Relaxed structures: amorphous SiO2/HfO2 with an oxide layer of 75% Gd and 25% Ti

Each slab has the added oxide between SiO2 below and HfO2 above. Learned potentials melted, quenched and relaxed it. DFT then relaxed only its middle, for up to 12 steps.

A slab (Gd6Hf24O109Si24Ti2), relaxed in r2SCAN:
165
Lattice="10.5 0 0 0 10.5 0 0 0 29" pbc="T T F"
O 1.498 8.148 5.03
O 9.318 9.075 5.132
O 4.139 8.991 5.16
O 3.448 6.298 5.45
O 6.758 9.815 5.399
Si 2.994 7.885 5.633
Si 0.307 8.926 5.821
O 0.81 10.486 5.924
Si 5.265 9.789 6.086
Si 8.231 9.89 6.058
O 5.073 0.924 6.26
O 8.931 0.849 6.449
O 4.364 3.748 6.49
O 0.397 2.699 6.702
Si 3.603 5.219 6.711
Si 0.012 1.104 6.813
Si 4.455 2.186 7.097
O 2.082 4.79 7.141
O 2.825 8.132 7.241
O 10.45 8.149 7.239
O 2.952 1.601 7.296
O 5.263 8.869 7.463
O 8.076 9.159 7.491
Si 1.056 3.74 7.811
O 4.382 6.175 7.818
O 8.307 6.559 7.91
Si 4.171 7.804 8.099
Si 9.045 8.014 8.069
O 0.596 0.721 8.311
O 5.297 2.321 8.496
Si 2.056 1.378 8.629
O 6.665 4.502 8.611
O 10.365 4.466 8.617
O 1.794 2.935 9.023
Si 7.585 5.756 9.158
Si 6.107 3.25 9.541
O 3.756 8.005 9.608
O 9.404 8.312 9.592
O 2.79 0.639 9.845
O 6.747 6.832 10.033
O 7.289 2.289 10.133
Si 10.014 4.346 10.185
O 8.621 5.161 10.277
O 9.019 0.249 10.679
O 9.787 2.809 10.66
O 5.234 3.808 10.802
Si 9.824 9.319 10.762
O 0.898 9.628 10.759
Si 8.583 1.782 10.94
O 0.664 4.989 11.076
Si 3.508 7.848 11.188
Si 2.222 10.452 11.206
Si 6.437 7.636 11.406
O 6.761 9.17 11.414
O 2.296 6.891 11.672
O 4.882 7.232 11.723
O 3.281 9.344 11.724
O 9.433 8.528 12.11
O 3.009 4.364 12.187
Si 1.777 5.412 12.161
Si 4.577 3.913 12.309
O 1.946 0.98 12.41
O 8.268 1.742 12.568
O 7.029 7.035 12.879
O 4.784 2.581 13.165
O 5.281 5.069 13.232
Gd 7.869 9.814 13.225
O 1.01 5.552 13.589
Si 5.832 6.452 13.846
Gd 10.249 7.627 13.923
Si 8.873 2.273 14.037
O 0.018 10.005 13.987
Ti 1.517 0.405 14.143
O 10.458 2.464 14.083
O 5.854 10.271 14.066
O 4.642 7.473 14.341
O 8.008 3.634 14.389
O 2.788 9.613 14.451
Gd 5.894 1.915 14.844
O 8.6 8.613 14.943
O 8.259 1.08 14.979
Ti 4.55 9.445 14.954
O 6.444 6.028 15.335
Gd 0.744 4.059 15.412
O 4.308 0.793 15.894
O 0.673 8.247 15.903
O 1.27 0.831 15.982
O 9.901 5.95 15.973
Hf 7.801 4.708 16.081
Gd 9.733 10.043 16.235
O 2.037 5.973 16.271
Gd 4.217 6.555 16.453
O 2.35 3.179 16.643
O 6.234 3.502 16.564
Si 0.676 6.809 16.619
O 5.114 8.645 16.551
O 9.29 3.463 16.731
Hf 2.861 1.14 17.208
O 7.148 10.053 18.136
O 7.577 5.009 18.219
O 0.719 7.126 18.204
O 0.568 9.886 18.248
O 4.097 5.023 18.255
O 3.526 10.041 18.252
O 4.144 2.407 18.425
O 3.765 7.562 18.422
Hf 5.686 3.593 18.533
Hf 2.385 3.677 18.592
O 0.454 4.459 18.602
Hf 5.409 9.125 18.574
Hf 9.089 3.467 18.705
Hf 2.074 8.68 18.878
O 1.687 1.873 18.984
O 9.417 1.593 19.066
O 7.14 2.478 19.279
O 5.941 7.336 19.553
Hf 7.575 0.526 19.832
Hf 0.432 0.531 19.902
O 9.187 7.114 19.902
Hf 0.371 6.056 19.957
Hf 3.975 6.195 19.97
Hf 7.515 6.159 19.995
O 5.699 4.794 20.315
O 2.124 7.168 20.272
O 5.839 10.034 20.338
O 9.143 4.62 20.414
O 2.425 4.702 20.353
O 1.984 9.831 20.448
O 9.201 10.017 20.459
O 0.469 0.661 22.046
O 3.953 0.653 22.041
O 7.473 0.655 22.046
O 0.47 5.91 22.041
O 3.97 5.906 22.044
O 7.452 5.909 22.046
O 0.464 3.387 22.244
O 3.963 3.377 22.227
O 7.458 3.383 22.233
O 0.469 8.633 22.233
O 3.967 8.629 22.235
O 7.47 8.633 22.243
Hf 2.216 4.5 22.525
Hf 5.708 4.502 22.529
Hf 9.211 4.498 22.526
Hf 5.716 9.744 22.525
Hf 2.217 9.751 22.527
Hf 9.22 9.752 22.532
Hf 0.465 1.914 23.63
Hf 3.961 1.913 23.622
Hf 7.461 1.916 23.624
Hf 0.468 7.166 23.624
Hf 3.966 7.162 23.628
Hf 7.465 7.162 23.63
O 2.212 0.622 24.002
O 5.711 0.622 23.988
O 9.218 0.624 24.004
O 2.218 5.873 23.996
O 5.711 5.87 24.007
O 9.213 5.873 23.992
O 2.218 3.064 24.053
O 5.708 3.063 24.053
O 9.207 3.063 24.052
O 2.216 8.315 24.054
O 5.715 8.312 24.055
O 9.221 8.312 24.056

A slab (Gd6Hf24O109Si24Ti2), relaxed in r2SCAN:
165
Lattice="10.5 0 0 0 10.5 0 0 0 29" pbc="T T F"
O 9.98 6.447 5.046
O 8.835 9.25 5.066
O 1.002 4.284 5.392
O 8.344 1.584 5.473
Si 9.176 7.733 5.684
O 4.013 0.08 5.847
O 3.7 4.014 5.809
O 8.813 4.104 5.787
O 5.351 8.254 5.84
O 2.123 1.965 5.912
Si 10.143 5.045 5.886
O 7.734 7.048 5.876
Si 8.335 0.041 5.995
O 6.27 3.27 6.058
Si 2.203 3.553 6.217
Si 7.845 2.907 6.308
O 1.362 9.98 6.271
O 6.756 10.362 6.335
O 5.545 5.747 6.427
Si 2.582 0.539 6.5
Si 5.262 9.753 6.463
Si 5.084 4.227 6.626
Si 6.294 7.138 6.557
O 10.095 8.07 6.981
O 9.394 0.018 7.25
Si 0.196 9.522 7.336
O 10.331 5.324 7.488
O 1.98 3.914 7.806
O 7.871 2.614 7.923
O 2.798 0.661 8.099
O 6.611 7.559 8.105
O 4.989 9.603 8.05
O 4.756 4.007 8.195
Si 0.583 4.335 8.535
O 10.26 2.956 8.708
O 0.914 9.46 8.785
Si 5.946 8.721 8.983
Si 8.779 2.581 9.284
O 7.303 9.488 9.436
Si 2.21 10.322 9.393
Si 4.493 4.331 9.754
O 0.411 5.253 9.886
O 9.707 7.888 9.904
O 3.389 5.422 10.051
O 3.115 9.155 10.064
O 8.864 1.228 10.187
O 5.382 7.98 10.308
O 3.993 2.897 10.373
O 8.306 3.688 10.375
O 5.938 4.799 10.385
O 2.123 0.966 10.557
Si 9.981 6.426 10.622
Ti 8.097 8.333 10.577
O 8.281 6.194 10.699
Si 7.369 4.809 11.086
Si 4.105 8.565 11.216
O 6.538 1.157 11.352
Si 2.943 2.152 11.352
Si 8.123 0.768 11.584
Gd 2.147 5.569 11.825
O 8.273 9.605 11.809
O 1.869 3.145 12.043
O 0.216 6.578 11.995
O 4.863 9.739 12.019
O 3.445 7.529 12.232
Si 5.403 0.694 12.462
O 3.982 1.559 12.519
O 7.241 4.91 12.666
O 8.799 1.284 12.958
Gd 0.262 2.519 13.685
O 6.164 0.778 13.838
O 9.522 4.262 13.756
O 2.663 5.409 13.925
O 1.274 0.534 14.125
Si 8.095 4.887 14.126
Gd 3.415 7.502 14.564
Hf 7.957 0.359 14.798
O 8.082 6.307 14.856
O 4.162 9.738 14.938
O 7.169 3.82 14.972
O 9.353 9.463 15.137
Gd 3.412 1.408 15.154
O 1.755 3.211 15.262
O 4.187 3.834 15.269
Si 2.727 4.526 15.299
O 1.592 7.976 15.561
Hf 0.789 9.776 15.605
O 6.826 9.535 15.785
O 8.745 1.602 16.003
O 5.066 7.668 16.05
Si 5.243 9.314 16.086
Ti 5.844 3.686 16.172
O 5.335 1.78 16.306
O 2.581 5.655 16.448
Gd 8.61 7.616 16.54
O 2.072 0.427 16.619
O 5.902 5.277 17.097
O 0.152 8.699 17.532
O 4.822 9.913 17.563
O 10.121 6.155 17.692
Hf 1.452 6.967 17.66
O 6.762 3.063 17.864
O 10.134 3.344 17.851
Hf 8.583 1.999 18.003
O 3.488 2.762 18.001
Hf 5.142 6.941 18.001
O 3.296 7.787 18.04
O 6.896 7.906 18.001
Gd 1.369 1.863 18.11
Hf 5.264 1.528 18.353
O 7.153 0.598 18.515
O 9.935 0.658 18.454
O 1.706 5.435 19.02
Hf 10.148 4.726 19.25
O 1.817 0.092 19.374
Hf 3.274 4.158 19.448
Hf 6.75 4.39 19.448
O 4.909 5.455 19.405
O 8.313 5.532 19.422
Hf 3.386 9.381 19.386
Hf 6.727 9.387 19.415
Hf 0.006 9.485 19.41
O 4.895 0.198 19.813
O 8.46 2.992 19.843
O 1.495 8.104 19.819
O 8.62 8.745 19.832
O 5.138 2.946 19.914
O 1.594 3.071 19.941
O 5.108 8.119 19.857
O 3.307 4.163 21.508
O 6.811 4.167 21.51
O 10.308 4.164 21.504
O 3.322 9.417 21.515
O 6.817 9.418 21.52
O 10.313 9.413 21.517
O 3.313 1.641 21.705
O 6.813 1.644 21.711
O 10.313 1.639 21.699
O 3.313 6.893 21.703
O 6.813 6.894 21.71
O 10.313 6.893 21.703
Hf 1.562 2.758 21.989
Hf 5.062 2.759 21.996
Hf 8.564 2.759 21.993
Hf 1.564 8.009 21.998
Hf 5.064 8.01 22.002
Hf 8.565 8.012 22.003
Hf 3.314 0.175 23.097
Hf 6.815 0.176 23.101
Hf 10.315 0.177 23.095
Hf 3.309 5.423 23.089
Hf 6.811 5.424 23.094
Hf 10.311 5.422 23.087
O 1.561 1.326 23.52
O 5.061 1.326 23.525
O 8.568 1.327 23.522
O 1.56 4.133 23.458
O 5.06 4.133 23.463
O 8.562 4.135 23.462
O 1.562 6.573 23.518
O 5.059 6.573 23.525
O 8.564 6.574 23.523
O 1.566 9.384 23.466
O 5.065 9.386 23.471
O 8.565 9.385 23.475

A slab (Gd6Hf24O109Si24Ti2), relaxed in r2SCAN:
165
Lattice="10.5 0 0 0 10.5 0 0 0 29" pbc="T T F"
O 6.786 10.088 5.157
O 1.712 0.873 5.286
O 9.535 0.22 5.363
O 4.285 0.281 5.351
O 4.627 8.132 5.417
O 7.779 2.079 5.717
O 3.583 2.873 5.709
O 4.343 5.45 5.664
O 2.183 6.984 5.732
Si 5.308 9.598 5.768
Si 8.001 0.454 5.895
Si 3.167 1.306 5.918
O 9.868 6.897 6.042
Si 0.483 0.132 6.097
Si 3.774 6.914 6.128
O 8.024 4.979 6.308
O 0.832 9.074 6.371
Si 4.42 4.039 6.492
Si 0.841 7.464 6.52
Si 7.532 3.424 6.641
O 5.934 3.531 6.699
Si 8.569 6.41 6.931
O 7.524 7.674 7.173
O 5.565 9.463 7.365
O 7.997 10.326 7.425
O 0.487 0.898 7.544
O 3.092 1.121 7.524
O 3.866 6.94 7.773
Si 7.041 9.083 7.927
O 8.294 2.97 7.992
O 3.903 4.361 8.006
O 1.005 6.893 8.044
O 9.058 6.115 8.441
Si 1.804 0.98 8.489
O 0.455 4.536 8.843
Si 3.947 5.738 8.88
Si 0.042 6.092 9.021
O 2.225 10.224 9.402
O 1.529 2.254 9.48
O 7.106 8.884 9.532
Si 8.032 2.764 9.585
O 5.335 5.843 9.681
Si 0.502 3.391 9.947
O 7.17 1.453 9.994
O 2.818 5.609 10.029
O 7.22 4.042 10.104
O 9.521 2.809 10.328
O 4.713 0.318 10.481
O 0.135 6.76 10.464
O 7.63 6.511 10.627
Si 6.518 5.373 10.656
Si 3.182 10.289 10.721
Si 7.393 8.093 10.954
Si 6.039 1.054 11.146
O 0.992 4.249 11.297
O 3.192 8.759 11.297
Si 2.469 5.073 11.515
O 8.871 8.498 11.544
O 2.406 0.808 11.712
O 5.523 2.492 11.733
Si 10.071 7.436 11.842
O 6.204 8.098 12.017
O 3.299 3.892 12.211
O 6.013 5.028 12.18
O 6.617 0.273 12.399
O 2.559 6.392 12.494
Si 2.395 8.046 12.518
O 0.808 8.323 12.453
Ti 2.564 2.24 12.845
Si 6.148 3.519 12.81
O 9.732 6.242 12.844
O 7.728 3.281 13.216
Gd 9.842 4.154 13.188
O 1.054 2.755 13.552
Gd 5.687 9.278 13.686
O 3.074 8.72 13.864
O 3.615 1.29 14.065
O 0.646 0.023 14.306
O 5.379 3.469 14.256
Ti 2.118 10.035 14.998
O 7.311 9.405 15.159
Gd 4.785 5.502 15.331
O 5.544 7.532 15.339
O 9.432 4.673 15.36
Gd 7.59 2.891 15.508
Gd 9.477 9.675 15.552
Hf 4.108 2.259 15.784
O 3.176 4.088 15.941
O 8.972 7.376 15.869
O 2.673 0.86 16.263
O 8.636 1.11 16.292
O 5.883 1.582 16.348
Si 9.754 5.996 16.284
O 1.303 8.969 16.306
O 6.395 4.543 16.376
Hf 6.916 8.077 16.669
O 0.828 6.115 16.781
O 8.918 5.734 17.718
O 3.352 6.248 17.73
O 8.489 9.426 17.672
O 5.934 9.534 17.7
Hf 7.229 0.694 17.766
O 3.621 2.594 17.863
O 1.044 2.686 17.879
Hf 2.178 4.37 17.93
Hf 2.021 7.823 17.907
O 7.78 2.844 17.952
O 6.191 6.576 17.965
O 3.099 9.563 18.133
Hf 2.123 0.971 18.207
Hf 7.163 4.779 18.225
O 0.43 0.381 19.007
O 0.35 7.922 18.969
Gd 9.712 2.652 19.201
O 0.633 4.836 19.217
O 5.721 1.045 19.277
Hf 4.615 6.392 19.443
Hf 9.497 9.512 19.413
Hf 4.686 9.69 19.401
O 5.667 4.448 19.488
Hf 9.794 6.201 19.523
Hf 4.64 2.708 19.568
O 8.36 0.745 19.685
O 3.166 4.337 19.772
O 2.999 7.708 19.845
O 3.203 1.018 19.925
O 8.444 4.574 19.914
O 5.543 8.036 19.924
O 8.495 7.832 19.978
O 4.313 2.661 21.543
O 9.564 2.657 21.539
O 4.314 6.16 21.541
O 9.563 6.156 21.54
O 4.313 9.658 21.542
O 9.563 9.656 21.54
O 1.785 2.657 21.738
O 7.036 2.656 21.737
O 1.786 6.159 21.737
O 7.035 6.157 21.735
O 1.786 9.659 21.737
O 7.034 9.657 21.735
Hf 2.898 0.908 22.026
Hf 8.148 0.907 22.022
Hf 2.898 4.41 22.026
Hf 8.149 4.407 22.022
Hf 2.899 7.909 22.025
Hf 8.148 7.908 22.022
Hf 0.311 2.656 23.126
Hf 5.563 2.657 23.127
Hf 0.311 6.156 23.125
Hf 5.562 6.156 23.126
Hf 0.312 9.656 23.126
Hf 5.562 9.656 23.127
O 1.456 0.906 23.55
O 4.264 0.91 23.5
O 6.707 0.907 23.548
O 9.514 0.91 23.497
O 1.455 4.407 23.548
O 4.264 4.414 23.502
O 6.707 4.406 23.548
O 9.514 4.409 23.498
O 1.456 7.907 23.549
O 4.265 7.91 23.501
O 6.707 7.906 23.546
O 9.514 7.908 23.497

A slab (Gd6Hf24O109Si24Ti2), relaxed in r2SCAN:
165
Lattice="10.5 0 0 0 10.5 0 0 0 29" pbc="T T F"
O 10.209 9.089 5.285
O 5.078 9.391 5.349
O 7.659 10.104 5.275
O 9.969 1.146 5.372
O 5.818 1.536 5.389
O 4.571 6.675 5.466
O 2.568 8.235 5.485
O 1.618 2.688 5.635
O 4.926 4.071 5.836
Si 9.177 10.267 5.805
Si 6.171 0 5.851
O 2.42 5.132 5.876
Si 4.148 8.184 5.939
O 7.561 3.459 6.024
Si 1.2 8.951 5.999
O 1.77 10.483 6.011
Si 0.911 1.338 6.141
Si 6.017 2.934 6.229
Si 4.015 5.354 6.254
Si 1.333 4.062 6.47
O 10.188 4.301 6.476
Si 8.727 3.839 7.114
O 0.701 8.116 7.303
O 9.097 10.41 7.445
O 6.209 0.022 7.481
O 4.386 8.223 7.562
O 0.667 1.459 7.741
O 5.759 2.565 7.8
O 4.184 5.686 7.863
O 1.819 3.884 7.991
O 8.077 5.046 7.975
O 8.884 2.545 8.087
Si 9.695 1.157 8.331
O 8.583 7.793 8.461
Si 5.887 1.155 8.59
Si 4.749 7.035 8.622
Si 7.834 6.361 8.797
O 6.361 6.863 8.832
Si 0.97 7.788 8.838
O 1.188 6.21 8.939
Si 1.333 4.662 9.312
O 2.272 8.639 9.268
O 4.586 0.779 9.453
O 7.032 1.26 9.767
O 10.389 4.163 9.847
O 9.559 0.818 9.906
O 10.474 8.292 10.029
O 4.261 7.322 10.113
Si 8.937 7.948 10.063
O 8.435 6.364 10.353
O 2.402 4.313 10.458
Si 3.05 8.277 10.658
Si 8.287 1.399 10.784
O 2.591 1.612 10.832
Si 3.926 0.696 10.931
O 8.62 2.906 11.262
O 8.195 8.649 11.29
O 3.619 9.659 11.278
Si 9.973 3.806 11.399
Si 2.267 3.054 11.483
O 2.162 7.469 11.685
O 0.736 2.951 11.999
O 8.116 0.554 12.171
O 4.779 1.292 12.187
O 9.81 5.077 12.334
O 3.367 3.446 12.583
Si 7.81 9.539 12.638
O 6.278 9.2 12.946
Gd 8.418 6.54 12.992
Si 4.529 2.518 13.255
O 5.956 3.268 13.386
Gd 2.193 6.741 13.668
O 8.703 8.844 13.817
O 6.718 5.692 13.98
O 4.151 7.659 14.127
Si 6.721 4.153 14.504
Ti 5.188 9.2 14.479
O 3.988 2.207 14.716
O 8.165 3.458 14.819
O 9.541 6.173 14.86
O 3.12 5.208 14.963
O 1.251 8.164 14.987
O 3.631 10.097 14.989
O 6.064 0.389 15.189
O 0.868 3.221 15.614
Gd 4.926 6.302 15.779
O 5.915 4.31 15.918
Hf 9.654 4.443 15.927
Gd 9.61 8.233 15.883
Ti 2.055 9.593 15.854
O 0.217 10.373 15.942
O 5.863 8.321 15.963
Gd 7.854 1.217 16.153
Hf 4.554 1.233 16.347
Hf 2.345 4.311 16.482
O 2.568 0.8 16.87
O 0.737 5.531 16.911
Hf 0.716 1.544 16.976
O 9.4 2.535 17.119
O 8.027 7.377 17.153
O 6.318 2.144 17.328
O 3.835 3.062 17.28
O 8.272 4.858 17.288
O 2.479 8.761 17.38
O 8.104 9.922 17.523
O 3.238 5.949 17.635
O 4.994 10.197 17.779
Hf 6.487 8.549 17.894
Hf 6.409 4.078 17.975
O 5.924 6.195 18.027
O 1.432 3.031 18.247
O 10.201 7.758 18.59
O 0.089 0.659 18.698
Hf 8.532 6.309 18.812
Hf 1.165 6.383 18.789
Hf 3.467 9.58 18.927
Hf 3.221 2.946 19.191
O 4.918 8.165 19.215
O 4.891 4.214 19.335
O 10.151 5.167 19.262
Hf 9.163 9.936 19.28
Gd 9.696 2.925 19.386
Hf 4.291 6.203 19.368
O 2.966 0.994 19.65
O 7.647 4.483 19.619
O 7.738 8.156 19.611
O 8.181 1.056 19.729
O 2.459 4.821 19.731
O 2.489 7.772 19.684
O 0.863 2.803 21.271
O 6.114 2.805 21.275
O 0.868 6.306 21.273
O 6.117 6.303 21.274
O 0.866 9.807 21.274
O 6.117 9.806 21.275
O 3.392 2.805 21.473
O 8.642 2.803 21.47
O 3.395 6.303 21.472
O 8.645 6.304 21.468
O 3.394 9.805 21.471
O 8.643 9.804 21.478
Hf 2.281 1.053 21.756
Hf 7.531 1.054 21.76
Hf 2.281 4.554 21.758
Hf 7.53 4.554 21.757
Hf 2.283 8.054 21.757
Hf 7.532 8.053 21.759
Hf 4.866 2.804 22.862
Hf 10.118 2.803 22.858
Hf 4.869 6.302 22.861
Hf 10.117 6.303 22.859
Hf 4.868 9.804 22.86
Hf 10.121 9.803 22.862
O 0.916 1.055 23.231
O 6.164 1.055 23.233
O 0.913 4.553 23.229
O 6.164 4.553 23.231
O 0.915 8.055 23.23
O 6.165 8.052 23.232
O 3.723 1.054 23.284
O 8.975 1.056 23.286
O 3.722 4.554 23.286
O 8.973 4.554 23.282
O 3.724 8.055 23.283
O 8.974 8.051 23.285

A slab (Gd6Hf24O109Si24Ti2), relaxed in r2SCAN:
165
Lattice="10.5 0 0 0 10.5 0 0 0 30" pbc="T T F"
O 7.376 3.233 5.388
O 6.539 0.26 5.796
Si 7.037 1.801 6.173
O 9.09 5.178 6.288
O 6.461 5.6 6.342
Si 7.638 4.477 6.429
O 8.537 1.467 6.701
O 4.227 7.091 6.802
O 10.352 9.984 6.757
O 5.668 2.308 6.913
O 6.605 8.215 6.86
O 0.634 2.072 6.981
O 10.481 7.232 7.016
Si 6.073 9.755 7.012
O 4.453 9.65 7.149
Si 5.798 6.813 7.171
Si 9.944 0.983 7.287
O 2.06 8.692 7.283
O 3.15 3.108 7.378
O 0.946 4.693 7.39
Si 10.15 5.696 7.413
Si 0.469 8.68 7.533
Si 3.575 8.362 7.619
Si 1.544 3.213 7.719
O 7.687 3.846 7.927
Si 4.573 2.698 8.039
O 6.627 10.364 8.428
O 5.784 6.479 8.778
O 9.738 0.863 8.888
O 9.519 5.755 8.907
O 4.537 1.378 8.995
O 5.279 3.87 8.953
O 0.088 8.867 9.115
O 3.736 7.984 9.208
O 1.504 2.949 9.307
Si 6.876 3.673 9.311
Si 5.978 0.838 9.56
O 6.954 2.12 9.774
Si 10.034 10.137 9.932
Si 5.018 7.307 9.977
O 7.681 4.575 10.386
Si 9.115 5.377 10.416
O 6.347 8.134 10.393
O 8.604 9.784 10.605
Si 0.931 3.282 10.783
O 10.389 4.504 10.893
O 6.114 0.047 11.003
O 0.77 10.244 10.962
Si 7.169 9.285 11.114
O 8.919 6.657 11.405
O 4.324 6.82 11.361
O 0.237 2.037 11.604
O 2.214 3.316 11.831
O 1.764 7.702 11.833
Ti 1.579 9.493 12.378
Si 3.218 7.328 12.479
O 7.554 8.635 12.607
Si 1.478 2.123 12.731
Si 8.078 7.005 12.763
O 6.89 5.926 12.937
O 2.339 0.775 13.018
O 3.452 8.857 13.091
O 0.17 9.57 13.543
O 3.13 6.204 13.637
O 0.828 2.762 14.041
O 8.844 6.832 14.181
O 5.917 1.314 14.302
Gd 7.532 10.274 14.512
O 8.863 3.804 14.697
Hf 7.204 5.07 14.719
Gd 4.01 10.377 14.777
O 5.858 9.117 15.034
Si 10.071 2.781 15.073
O 9.583 1.204 15.199
O 5.205 5.678 15.204
Si 3.602 5.883 15.163
Ti 0.123 10.005 15.297
Si 5.85 2.001 15.782
O 2.614 4.747 15.84
O 8.885 9.183 15.844
O 6.439 3.502 15.856
O 0.649 8.227 15.905
O 1.82 10.399 15.894
O 3.422 7.245 16.057
O 4.324 1.721 16.227
Hf 9.387 7.23 16.218
O 0.377 3.232 16.436
O 7.59 6.119 16.352
O 6.891 1.092 16.705
O 0.273 5.79 16.73
Si 1.302 4.525 16.794
Gd 5.598 7.777 16.785
Hf 2.245 8.56 17.066
O 4.031 9.518 17.104
Gd 6.946 4.41 17.931
Gd 3.611 1.039 18.241
O 9.31 7.392 18.215
O 5.614 6.07 18.312
O 1.63 4.568 18.419
O 6.519 9.096 18.448
Hf 7.271 0.473 18.566
O 1.854 7.315 18.573
O 9.18 10.425 18.615
O 1.749 2.038 18.674
O 5.153 3.328 18.672
O 1.838 9.856 18.686
O 9.037 4.727 18.792
Hf 0.196 6.081 19.005
Hf 0.368 0.683 19.282
O 5.445 0.744 19.495
O 7.607 2.315 19.494
O 3.996 7.623 20.111
Hf 1.972 3.426 20.204
Hf 5.255 6.063 20.213
Gd 8.704 8.462 20.152
Hf 2.014 8.52 20.312
Hf 5.423 9.169 20.31
O 0.005 2.284 20.418
Hf 5.428 2.646 20.422
Hf 8.961 3.552 20.356
O 3.518 2.21 20.526
O 0.246 7.417 20.498
O 6.663 7.46 20.541
O 6.883 4.554 20.687
O 0.248 4.774 20.737
O 3.658 4.832 20.785
O 3.556 9.935 20.819
O 0.348 9.979 20.806
O 7.235 10.115 20.798
O 1.892 3.529 22.422
O 5.386 3.53 22.421
O 8.889 3.534 22.416
O 1.886 8.78 22.419
O 5.395 8.781 22.417
O 8.885 8.782 22.419
O 1.888 0.805 22.619
O 5.391 0.805 22.612
O 8.889 0.81 22.603
O 1.891 6.054 22.614
O 5.389 6.057 22.61
O 8.888 6.057 22.611
Hf 0.138 4.943 22.902
Hf 3.639 4.94 22.906
Hf 7.138 4.941 22.901
Hf 0.136 10.192 22.902
Hf 3.638 10.192 22.902
Hf 7.141 10.19 22.901
Hf 1.889 2.278 24.006
Hf 5.391 2.274 24.003
Hf 8.889 2.276 23.998
Hf 1.889 7.526 24.002
Hf 5.39 7.526 24.001
Hf 8.888 7.527 24.003
O 0.134 1.128 24.429
O 3.64 1.127 24.429
O 7.143 1.125 24.426
O 0.137 3.57 24.373
O 3.638 3.568 24.38
O 7.137 3.567 24.372
O 0.138 6.378 24.428
O 3.64 6.378 24.43
O 7.137 6.376 24.428
O 0.134 8.819 24.374
O 3.639 8.819 24.37
O 7.138 8.818 24.377
